Relaxed structures from a DFT study of these cases:
- an O vacancy with 2 N in place of 2 O beside it near the interface of amorphous Al2O3 on amorphous InGaZnO4
- an O vacancy near the interface of amorphous Al2O3 on amorphous InGaZnO4

They can include metastable forms and reference structures, such as a clean host or a free molecule. Learned potentials proposed many of the starting structures, and made any amorphous part.

A periodic cell (Al52Ga20In20N2O155Zn20, charge +1, net moment 1 μB), relaxed in r2SCAN:
269
Lattice="11 0 0 0 11 0 0 0 25.6374" pbc="T T T"
O 7.61 9.506 0.233
Ga 8.302 3.748 0.342
O 0.298 9.926 0.274
In 2.601 3.939 0.524
Zn 6.91 0.26 0.626
O 5.726 7.203 0.643
Zn 3.631 0.504 0.666
Ga 5.718 5.314 1.103
O 9.007 5.316 1.1
In 3.603 7.519 1.08
O 1.413 7.715 1.13
In 9.429 9.094 1.112
O 5.893 3.226 1.177
In 10.98 6.144 1.181
O 3.864 5.394 1.322
O 3.122 2.175 1.618
O 9.071 2.641 1.629
O 3.364 9.764 1.569
Zn 10.97 2.879 1.666
O 0.433 0.968 1.786
Zn 1.497 9.628 1.866
O 5.689 0.283 2.189
O 0.948 4.442 2.175
Ga 5.791 2.071 2.548
O 9.671 7.515 2.563
O 8.852 10.54 2.592
O 6.429 5.555 2.885
Zn 8.481 5.771 2.962
O 4.378 7.694 3.095
Ga 10.429 0.292 3.16
Ga 2.873 1.982 3.411
In 4.372 9.877 3.433
Zn 8.822 2.805 3.54
O 0.439 9.689 3.519
O 1.088 6.683 3.681
O 7.142 1.956 3.813
O 4.616 2.66 3.878
Zn 5.033 4.671 4.007
Ga 1.362 4.834 3.956
Ga 10.775 7.938 4
O 2.961 0.31 4.121
Zn 2.917 7.091 4.22
O 1.664 2.953 4.349
O 9.313 4.491 4.268
In 6.102 7.328 4.325
In 7.554 10.893 4.319
O 6.132 9.406 4.417
O 3.227 5.16 4.549
O 10.073 1.423 4.56
Zn 1.675 10.136 5.009
O 7.98 6.897 5.071
O 3.014 8.777 5.123
Ga 5.729 2.344 5.486
O 6.203 4.145 5.538
Zn 0.071 2.876 5.613
O 0.82 4.825 5.844
O 10.728 8.062 5.806
O 8.846 10.072 5.76
O 6.682 0.899 6.047
In 8.256 4.959 5.981
O 5.135 6.754 6.149
In 2.769 3.955 6.306
O 4.111 2.23 6.518
Zn 0.315 6.428 6.741
In 8.749 8.183 6.722
O 0.925 10.664 6.725
In 9.878 0.489 6.848
In 3.889 8.185 6.921
Zn 2.708 0.849 7.018
O 1.45 2.474 7.143
O 9.677 2.611 7.08
O 4.218 10.311 7.264
Zn 5.615 5.324 7.435
O 9.441 6.193 7.408
O 1.802 7.524 7.611
In 6.4 10.759 7.733
O 7.391 4.44 7.838
Ga 0.829 9.118 7.791
O 7.033 8.737 7.868
O 3.947 4.42 7.977
O 8.389 0.382 8.408
In 8.006 2.544 8.521
Ga 4.336 2.644 8.464
O 10.14 8.861 8.506
O 6 1.836 8.619
In 0.207 3.057 8.746
O 3.269 1.113 9.034
Zn 8.531 5.517 9.049
O 4.176 8.229 9.033
Ga 3.818 10.142 9.103
O 10.868 1.024 9.259
O 1.934 9.692 9.253
O 5.895 5.989 9.409
Zn 2.273 7.558 9.632
O 9.418 3.808 9.659
In 6.257 8.036 9.665
Zn 1.556 0.47 9.925
O 5.567 10.337 9.887
O 1.611 3.886 10.026
Ga 9.988 7.935 10.137
O 8.322 7.038 10.29
In 9.322 0.187 10.381
O 4.504 3.295 10.385
O 0.488 6.941 10.441
Zn 5.919 1.462 10.55
Ga 4.711 5.162 10.514
O 7.856 1.71 10.679
O 3.178 6.276 10.819
Ga 2.801 2.947 11.131
O 9.725 9.382 11.317
O 2.053 1.342 11.554
In 1.222 5.332 11.639
In 9.097 3.044 11.681
O 3.224 9.142 11.689
Zn 4.83 10.17 11.81
O 5.778 8.391 12.045
Zn 7.621 6.317 12.092
Ga 4.141 7.316 12.114
O 5.131 0.994 12.226
O 5.329 5.761 12.242
O 10.033 1.035 12.337
O 10.887 3.737 12.309
O 7.864 4.489 12.482
O 2.816 4.068 12.574
Ga 0.8 1.267 12.872
O 8.277 7.858 13.226
Ga 9.774 9.017 13.159
Ga 2.226 9.122 13.243
O 0.494 8.314 13.39
Zn 4.372 4.429 13.578
O 3.065 7.362 13.566
Ga 6.173 1.134 13.674
O 0.604 5.629 13.696
Ga 6.644 8.512 13.77
O 1.473 10.791 13.769
N 7.768 2.085 13.859
Al 10.976 4.031 14.085
Al 7.627 4.021 14.196
O 6.526 10.278 14.226
O 0.598 2.335 14.356
Al 0.661 7.062 14.641
O 9.508 10.001 14.698
O 7.54 5.77 14.823
In 9.368 1.096 14.913
N 5.782 3.864 14.917
O 9.361 3.905 14.913
O 5.649 7.63 15.133
O 3.083 9.31 15.071
O 5.279 1.174 15.347
Al 3.557 7.563 15.347
Al 5.804 5.729 15.415
O 4.024 5.767 15.381
Al 1.909 10.539 15.489
O 10.226 7.384 15.603
O 2.984 3.42 15.661
O 1.897 6.846 15.842
Al 8.696 6.579 15.868
Al 6.313 10.849 15.928
Al 1.341 2.546 16.033
Al 4.628 2.728 15.957
O 0.631 4.281 16.019
Al 2.442 5.099 16.048
O 2.277 1.072 16.202
Al 9.797 9.05 16.273
O 0.51 9.8 16.328
O 7.928 0.38 16.398
O 8.069 8.178 16.392
O 10.453 1.982 16.613
Al 9.879 3.765 16.677
O 5.56 9.63 16.881
Al 6.377 7.982 16.976
O 6.321 6.04 17.142
O 8.961 5.337 17.163
O 7.734 3.041 17.315
O 3.906 7.744 17.291
O 4.454 2.247 17.714
Al 7.346 4.685 17.68
Al 7.839 1.37 17.849
O 2.518 5.226 17.83
O 2.753 10.384 17.787
Al 4.133 9.379 17.866
Al 2.856 1.292 17.972
O 1.548 2.607 18.024
Al 1.043 9.724 18.011
Al 2.686 6.915 18.305
O 10.081 9.132 18.314
O 6.41 0.562 18.532
O 10.331 3.651 18.498
Al 10.854 1.875 18.639
O 1.4 8.104 18.561
Al 1.186 4.363 18.674
O 6.657 8.3 18.741
O 0.54 0.145 18.914
O 9.215 1.067 18.876
O 0.178 5.867 18.87
Al 9.54 5.184 19.291
Al 10.764 7.564 19.275
Al 5.204 1.681 19.351
O 7.541 5.01 19.395
O 9.053 6.974 19.542
Al 9.582 10.446 19.536
Al 7.333 6.919 19.607
O 4.557 9.437 19.628
O 3.479 1.093 19.7
Al 6.383 10.001 19.728
O 3.464 6.788 19.91
O 8.043 10.139 20.332
O 0.5 1.99 20.423
O 6.096 2.91 20.385
O 1.892 4.308 20.357
O 5.932 6.437 20.563
Al 4.819 7.852 20.734
Al 0.897 0.253 20.752
O 5.622 0.471 20.802
O 2.135 9.938 20.849
Al 3.808 10.701 20.846
Al 6.131 4.673 20.901
O 9.858 4.76 20.971
O 0.224 7.579 20.991
Al 2.975 5.542 21.07
O 10.392 10.391 21.102
O 6.251 8.85 21.378
Al 1.317 3.057 21.498
O 4.372 4.578 21.636
Al 6.65 1.728 21.792
Al 1.73 8.281 21.797
Al 0.117 5.87 21.858
O 3.621 8.261 22.021
Al 7.669 9.686 22.027
O 8.323 2.389 22.246
O 1.868 6.329 22.191
O 7.245 4.891 22.339
Al 8.941 4.246 22.425
O 2.707 2.465 22.486
O 0.963 0.539 22.55
O 3.905 0.009 22.682
O 0.469 4.017 22.675
O 7.02 0.14 22.917
Al 4.143 3.387 22.932
Al 10.596 10.277 22.901
O 9.062 9.104 22.973
O 5.655 2.483 23.08
O 9.81 6.014 23.081
Al 2.473 0.856 23.301
O 0.798 8.928 23.289
O 5.04 6.433 23.605
Al 4.164 7.904 23.645
Al 5.385 10.839 23.667
Al 6.604 5.782 23.75
Al 9.282 7.511 23.79
Al 8.751 1.767 23.876
O 10.005 0.543 24.216
O 9.353 3.576 24.223
O 7.596 7.19 24.214
O 5.39 9.142 24.212
Al 0.142 3.931 24.371
O 4.077 3.482 24.69
O 2.846 8.062 24.764
O 2.182 0.518 24.964
Al 5.743 2.675 25.004
Al 1.065 8.421 25.03
O 5.221 0.836 25.134
O 6.715 4.622 25.115
O 7.523 1.976 25.156
O 1.032 5.155 25.234
O 10.283 7.7 25.242
Al 6.58 8.261 25.207
O 0.611 2.568 25.375
Al 0.483 0.742 25.542

A periodic cell (Al52Ga20In20N2O155Zn20, charge +1, net moment 1 μB), relaxed in r2SCAN:
269
Lattice="11 0 0 0 11 0 0 0 25.6374" pbc="T T T"
O 7.599 9.5 0.238
Ga 8.313 3.748 0.32
O 0.297 9.935 0.25
In 2.592 3.963 0.512
Zn 6.966 0.269 0.691
Zn 3.581 0.559 0.7
O 5.737 7.196 0.665
Ga 5.717 5.312 1.075
O 9.009 5.316 1.092
In 3.608 7.53 1.076
O 1.418 7.737 1.141
In 9.435 9.106 1.071
O 5.876 3.242 1.181
In 10.978 6.158 1.185
O 3.864 5.398 1.339
O 9.079 2.651 1.625
Zn 10.979 2.897 1.643
O 3.37 9.833 1.61
O 3.103 2.219 1.657
O 0.43 0.982 1.766
Zn 1.494 9.664 1.839
O 0.941 4.455 2.19
O 5.85 0.303 2.358
O 9.646 7.542 2.542
O 8.82 10.605 2.502
Ga 5.817 2.129 2.576
O 6.423 5.563 2.868
Zn 8.471 5.795 2.939
Ga 10.392 0.322 3.119
O 4.342 7.716 3.073
Ga 2.855 2.034 3.447
Zn 8.878 2.862 3.53
O 0.409 9.727 3.481
In 4.316 9.893 3.494
O 1.062 6.71 3.674
O 7.162 2.119 3.848
O 4.608 2.704 3.889
Zn 4.984 4.718 3.939
Ga 1.319 4.868 3.97
Ga 10.756 7.977 3.963
O 2.958 0.381 4.193
Zn 2.897 7.112 4.212
In 7.43 10.944 4.164
O 9.371 4.552 4.254
In 6.084 7.344 4.263
O 1.654 2.995 4.415
O 10.111 1.465 4.532
O 3.195 5.183 4.538
O 6.077 9.405 4.461
O 7.949 6.899 5.043
Zn 1.621 10.185 4.98
O 2.956 8.822 5.084
Ga 5.731 2.429 5.479
O 6.16 4.248 5.533
O 8.778 10.107 5.579
Zn 0.105 2.952 5.684
O 10.687 8.127 5.762
O 0.824 4.911 5.875
O 6.611 0.919 5.952
In 8.32 4.988 5.969
O 5.01 6.803 6.018
In 2.772 4.054 6.33
In 9.819 0.536 6.632
O 4.132 2.361 6.572
In 8.708 8.248 6.614
Zn 0.3 6.531 6.74
O 0.902 10.764 6.684
In 3.836 8.232 6.888
Zn 2.706 0.928 7.021
O 9.727 2.633 7.057
Zn 5.642 5.34 7.196
O 4.188 10.348 7.232
O 1.512 2.607 7.256
O 9.425 6.275 7.402
O 1.753 7.646 7.6
In 6.399 10.786 7.629
O 7.45 4.379 7.785
O 7.008 8.786 7.76
Ga 0.803 9.259 7.797
O 3.912 4.518 8.068
O 8.441 0.389 8.277
O 10.089 8.975 8.447
In 8.077 2.524 8.508
Ga 4.375 2.655 8.515
O 6.039 1.813 8.597
In 0.271 3.049 8.873
O 3.314 1.119 9.034
Zn 8.554 5.464 9.001
O 5.817 6.107 8.994
O 4.111 8.261 9.018
Ga 3.814 10.178 9.076
O 0.004 1.015 9.228
O 1.908 9.767 9.269
In 6.223 8.058 9.542
O 9.461 3.789 9.702
Zn 2.181 7.714 9.671
Ga 4.422 5.315 9.883
O 5.581 10.287 9.85
Zn 1.652 0.564 10.046
Ga 9.871 7.933 9.978
In 9.456 0.131 10.239
O 8.227 7.032 10.175
O 4.548 3.435 10.305
O 0.362 6.935 10.272
O 1.634 3.72 10.415
Zn 6.064 1.221 10.463
O 7.957 1.606 10.582
O 3.011 6.267 10.758
O 9.66 9.318 11.223
Ga 3.07 2.921 11.443
In 0.985 5.383 11.515
O 5.448 6.029 11.595
O 2.282 1.269 11.693
O 3.17 9.133 11.661
In 9.026 2.85 11.824
Zn 7.447 6.409 11.941
Zn 4.761 10.203 11.865
Ga 4.132 7.317 12.023
O 10.257 1.043 12.141
O 5.269 1 12.174
O 5.722 8.512 12.163
O 10.4 4.211 12.419
Zn 5.451 4.253 12.421
O 7.42 4.483 12.472
Ga 0.93 1.138 12.935
O 3.799 3.652 12.91
Ga 9.779 8.862 13.013
O 8.216 7.784 13.193
O 0.523 8.16 13.266
Ga 2.268 9.069 13.292
Ga 6.282 1.24 13.65
O 1.106 5.462 13.63
O 3.202 7.353 13.564
N 7.885 2.208 13.787
Ga 6.627 8.577 13.808
O 1.421 10.661 13.893
Al 0.086 4.087 14.106
Al 7.925 4.054 14.143
O 0.831 2.477 14.169
O 6.518 10.377 14.256
Al 0.773 6.914 14.529
O 9.537 9.951 14.484
In 9.26 1.027 14.934
O 9.489 4.101 14.919
O 7.384 5.555 14.975
O 3.112 9.257 15.081
O 10.216 7.173 15.349
O 5.782 7.685 15.261
O 5.405 1.423 15.357
Al 3.606 7.522 15.385
O 4.118 5.77 15.493
Al 1.913 10.405 15.655
O 3.011 3.365 15.804
Al 5.802 5.793 15.836
O 1.93 6.817 15.806
Al 8.701 6.423 15.918
Al 9.858 8.908 15.908
Al 6.252 10.971 15.937
Al 1.368 2.522 15.999
O 0.675 4.266 16.008
Al 2.512 5.061 16.044
O 2.166 0.991 16.263
Al 4.522 2.666 16.33
O 8.261 8.168 16.338
O 7.927 0.25 16.421
O 10.513 1.937 16.39
O 0.42 9.631 16.382
N 5.791 4.016 16.606
Al 9.849 3.641 16.706
O 5.534 9.725 16.878
Al 6.579 8.22 16.973
O 8.107 2.857 17.232
O 8.929 5.209 17.201
O 3.919 7.698 17.319
O 6.605 6.394 17.412
Al 7.289 4.381 17.644
O 2.691 10.176 17.673
O 2.519 5.206 17.84
Al 7.944 1.233 17.89
O 4.253 1.859 17.877
Al 4.15 9.319 17.884
Al 2.587 1.051 18.136
O 1.512 2.591 18.061
Al 0.939 9.592 18.115
Al 2.708 6.875 18.335
O 10.325 3.544 18.513
O 6.481 0.586 18.637
O 1.368 7.966 18.593
Al 1.19 4.327 18.669
O 6.823 8.526 18.738
O 10.205 9.126 18.677
Al 10.921 1.843 18.764
O 0.872 0.234 18.858
O 9.358 0.901 18.86
O 0.137 5.765 18.924
Al 7.233 6.809 19.19
Al 9.477 5.073 19.273
Al 10.706 7.463 19.337
O 7.498 4.755 19.36
O 8.963 6.843 19.407
Al 5.086 1.533 19.46
O 4.564 9.36 19.643
Al 9.493 10.35 19.72
Al 6.392 9.982 19.813
O 3.319 0.903 19.896
O 3.464 6.753 19.945
O 5.978 2.819 20.443
O 1.916 4.256 20.362
O 5.958 6.404 20.362
O 0.484 1.946 20.509
O 7.99 10.248 20.544
Al 4.851 7.777 20.749
Al 1.004 0.217 20.765
Al 6.16 4.639 20.805
O 5.559 0.372 20.872
O 2.083 9.77 20.872
O 9.809 4.699 20.985
Al 3.771 10.495 20.967
Al 2.975 5.5 21.077
O 0.126 7.483 21.058
O 10.457 10.421 21.141
Al 1.35 3.031 21.521
O 6.223 8.796 21.453
O 4.4 4.596 21.652
Al 6.598 1.671 21.818
Al 1.685 8.187 21.804
Al 0.09 5.79 21.866
O 3.639 8.258 22.021
O 1.863 6.299 22.187
Al 7.605 9.634 22.159
O 8.268 2.352 22.252
O 7.203 4.873 22.31
Al 8.876 4.199 22.412
O 2.735 2.469 22.525
O 1.036 0.485 22.576
O 0.503 4.016 22.676
O 3.891 10.944 22.78
Al 4.17 3.402 22.941
Al 10.629 10.264 22.915
O 6.991 0.121 23.018
O 9.074 9.094 23.012
O 5.632 2.425 23.135
O 9.808 5.945 23.129
Al 2.505 0.874 23.343
O 0.787 8.876 23.301
O 5.044 6.445 23.623
Al 4.171 7.918 23.648
Al 6.603 5.776 23.723
Al 9.303 7.478 23.784
Al 5.367 10.839 23.767
Al 8.716 1.73 23.872
O 10.013 0.548 24.209
O 9.334 3.544 24.204
O 7.602 7.18 24.206
O 5.389 9.132 24.263
Al 0.115 3.963 24.357
O 4.085 3.5 24.707
O 2.855 8.069 24.777
O 2.174 0.561 25.001
Al 5.736 2.662 25.029
Al 1.067 8.41 25.031
O 6.72 4.618 25.103
O 5.217 0.83 25.244
O 7.522 1.966 25.186
O 1.021 5.172 25.24
Al 6.589 8.238 25.218
O 10.288 7.682 25.252
O 0.596 2.597 25.363
Al 0.464 0.766 25.524

A periodic cell (Al52Ga20In20N2O155Zn20, charge +2), relaxed in r2SCAN:
269
Lattice="11 0 0 0 11 0 0 0 25.6374" pbc="T T T"
O 7.573 9.473 0.221
O 0.276 9.906 0.238
Ga 8.295 3.753 0.308
In 2.579 3.944 0.493
O 5.687 7.181 0.634
Zn 6.947 0.245 0.689
Zn 3.546 0.534 0.674
Ga 5.693 5.3 1.065
O 8.963 5.336 1.075
In 3.572 7.51 1.087
O 1.389 7.712 1.135
In 9.409 9.084 1.05
O 5.858 3.231 1.169
In 10.947 6.137 1.154
O 3.84 5.378 1.332
O 3.086 2.195 1.646
O 9.087 2.672 1.609
Zn 10.993 2.895 1.631
O 3.33 9.82 1.612
O 0.405 0.968 1.736
Zn 1.452 9.634 1.845
O 0.926 4.481 2.184
O 5.82 0.288 2.364
O 9.637 7.545 2.538
O 8.778 10.604 2.463
Ga 5.782 2.123 2.568
O 6.392 5.578 2.858
Zn 8.437 5.823 2.922
Ga 10.353 0.314 3.075
O 4.283 7.715 3.105
Ga 2.837 2.029 3.443
Zn 8.838 2.898 3.501
O 0.386 9.74 3.505
In 4.254 9.899 3.503
O 1.039 6.734 3.739
O 7.143 2.11 3.827
O 4.587 2.703 3.888
Zn 4.971 4.714 3.941
Ga 1.337 4.892 3.972
Ga 10.713 7.995 3.982
In 7.353 10.931 4.123
O 2.9 0.383 4.213
O 9.338 4.575 4.251
Zn 2.854 7.151 4.29
In 6.014 7.342 4.298
O 1.64 3.03 4.371
O 10.099 1.483 4.481
O 5.994 9.413 4.508
O 3.205 5.22 4.579
O 7.912 6.943 5.009
Zn 1.571 10.197 5.048
O 2.944 8.855 5.168
Ga 5.735 2.453 5.482
O 6.154 4.273 5.524
O 8.735 10.069 5.479
Zn 0.126 2.967 5.646
O 10.649 8.163 5.791
O 0.847 4.917 5.919
In 8.246 5.034 5.934
O 6.629 0.943 5.967
O 5.084 6.863 6.171
In 2.804 4.07 6.376
In 9.747 0.557 6.45
O 4.16 2.356 6.585
In 8.64 8.262 6.59
Zn 0.275 6.554 6.718
O 0.803 10.767 6.758
O 9.758 2.624 7.049
In 3.884 8.323 6.955
Zn 2.764 0.943 7.055
O 1.515 2.529 7.17
Zn 5.641 5.392 7.37
O 9.38 6.343 7.375
O 4.174 10.425 7.351
O 1.735 7.692 7.64
In 6.34 10.873 7.685
O 7.43 4.447 7.778
O 7.059 8.886 7.875
Ga 0.805 9.301 7.909
O 8.44 0.448 8.149
O 3.993 4.527 8.063
In 8.088 2.58 8.48
Ga 4.384 2.723 8.544
O 6.067 1.909 8.651
O 10.123 9.086 8.695
In 0.26 3.074 8.751
Zn 8.525 5.564 8.991
O 3.286 1.21 9.109
O 4.197 8.352 9.079
O 5.969 6.098 9.306
Ga 3.85 10.255 9.252
O 1.942 9.808 9.36
O 9.456 3.869 9.61
Zn 2.267 7.569 9.572
In 6.305 8.145 9.664
O 10.862 1.284 9.812
O 1.664 3.939 10.024
O 5.61 10.47 9.976
In 9.334 10.914 9.974
Zn 1.603 0.57 10.079
Ga 10.009 7.934 10.207
Ga 4.72 5.256 10.341
O 8.355 7.056 10.265
O 4.52 3.396 10.412
O 0.514 6.948 10.432
Zn 6.093 1.404 10.563
O 8.053 1.532 10.605
O 3.247 6.393 10.766
Ga 2.835 3.027 11.189
O 9.802 9.422 11.359
In 9.339 2.856 11.549
In 1.168 5.335 11.628
O 2.181 1.397 11.708
O 3.426 9.357 11.844
Zn 7.546 6.216 11.928
Ga 4.238 7.539 11.925
O 5.938 8.408 11.897
O 5.471 5.83 12.072
Zn 5.109 10.338 12.23
O 5.287 1.301 12.299
O 0.049 3.586 12.297
O 8.088 4.378 12.394
O 2.79 4.219 12.591
O 9.997 1.107 12.889
Ga 0.896 1.264 12.999
O 8.363 7.758 13.157
Ga 9.832 8.96 13.162
Ga 2.292 9.129 13.297
Zn 4.176 5.154 13.434
O 0.581 8.257 13.417
O 3.319 7.275 13.477
O 0.389 5.602 13.648
Ga 6.748 8.416 13.7
Ga 5.595 2.155 13.8
O 1.51 10.754 13.889
O 6.301 10.171 13.959
Al 0.096 3.92 14.095
Al 7.941 4.281 14.114
O 0.973 2.412 14.386
N 6.239 3.696 14.591
Al 0.626 6.972 14.652
O 9.559 9.87 14.729
O 9.398 3.508 14.8
In 9.55 0.957 14.94
O 7.657 5.811 14.922
O 3.145 9.227 15.042
O 5.777 7.607 15.153
O 5.099 1.28 15.348
O 4.166 5.71 15.341
Al 3.658 7.515 15.311
Al 2.021 10.464 15.62
Al 6.17 10.876 15.57
Al 5.923 5.762 15.652
O 2 6.74 15.675
O 10.3 7.269 15.749
O 3.063 3.409 15.796
O 0.631 4.228 16.02
O 7.778 0.443 16.092
Al 1.45 2.494 16.112
N 5.964 3.893 16.109
Al 2.468 5.05 16.081
Al 8.728 6.562 16.124
O 2.357 1.006 16.322
Al 9.926 8.975 16.278
Al 4.53 2.665 16.395
O 8.221 8.268 16.424
O 0.58 9.709 16.381
O 10.631 1.817 16.565
Al 9.862 3.508 16.702
O 5.574 9.713 16.737
Al 6.532 8.186 16.905
O 8.963 5.082 17.081
O 8.183 2.754 17.295
O 6.635 6.303 17.278
O 3.969 7.657 17.262
Al 7.326 4.266 17.454
O 2.824 10.168 17.71
Al 7.887 1.107 17.76
O 2.527 5.201 17.841
Al 4.268 9.287 17.857
O 4.341 2.018 17.984
O 1.586 2.579 18.062
Al 1.107 9.584 18.078
Al 2.682 1.049 18.183
Al 2.771 6.861 18.344
O 10.189 9.065 18.408
O 10.357 3.486 18.507
O 1.399 7.928 18.54
O 6.481 0.468 18.613
Al 10.904 1.749 18.636
O 9.338 0.731 18.695
Al 1.18 4.283 18.673
O 6.69 8.415 18.686
O 0.917 0.191 18.822
O 0.123 5.717 18.848
Al 7.184 6.696 19.099
O 7.435 4.707 19.198
Al 9.458 5.007 19.188
O 8.938 6.796 19.208
Al 10.71 7.401 19.216
Al 5.16 1.482 19.498
O 4.568 9.308 19.642
Al 9.493 10.233 19.613
Al 6.388 9.903 19.802
O 3.387 0.864 19.893
O 3.48 6.705 19.95
O 5.961 6.334 20.335
O 0.452 1.893 20.433
O 1.878 4.226 20.358
O 6.035 2.767 20.46
O 8.015 10.088 20.475
Al 0.98 0.175 20.714
Al 6.151 4.579 20.788
Al 4.867 7.718 20.763
O 2.072 9.736 20.819
O 5.612 0.312 20.876
O 9.743 4.714 20.918
O 0.098 7.466 20.949
O 10.46 10.319 21.041
Al 3.771 10.428 20.958
Al 2.955 5.452 21.077
Al 1.285 2.976 21.487
O 6.222 8.735 21.451
O 4.38 4.529 21.625
Al 6.626 1.629 21.838
Al 0.041 5.782 21.794
Al 1.658 8.161 21.759
O 3.618 8.245 21.997
O 1.811 6.277 22.139
Al 7.602 9.587 22.132
O 8.287 2.322 22.257
O 7.194 4.831 22.287
Al 8.883 4.181 22.393
O 1 0.446 22.516
O 2.678 2.442 22.508
O 0.399 3.962 22.621
O 3.875 10.924 22.753
Al 4.144 3.338 22.92
Al 10.606 10.221 22.858
O 6.999 0.075 23.001
O 9.073 9.064 22.983
O 5.612 2.365 23.127
O 9.78 5.937 23.073
Al 2.467 0.832 23.304
O 0.768 8.84 23.259
O 5.026 6.432 23.546
Al 4.146 7.903 23.632
Al 6.579 5.75 23.69
Al 5.357 10.826 23.747
Al 9.277 7.451 23.768
Al 8.725 1.72 23.885
O 10.012 0.52 24.179
O 9.316 3.541 24.212
O 7.575 7.159 24.184
O 5.363 9.116 24.24
Al 0.104 3.929 24.33
O 4.065 3.466 24.684
O 2.832 8.039 24.767
O 2.146 0.516 24.962
Al 5.721 2.638 25.022
Al 1.048 8.388 25.008
O 6.69 4.602 25.081
O 5.203 0.801 25.239
O 7.509 1.944 25.182
O 1.003 5.145 25.206
O 10.271 7.657 25.226
Al 6.559 8.218 25.196
O 0.593 2.571 25.339
Al 0.444 0.737 25.502
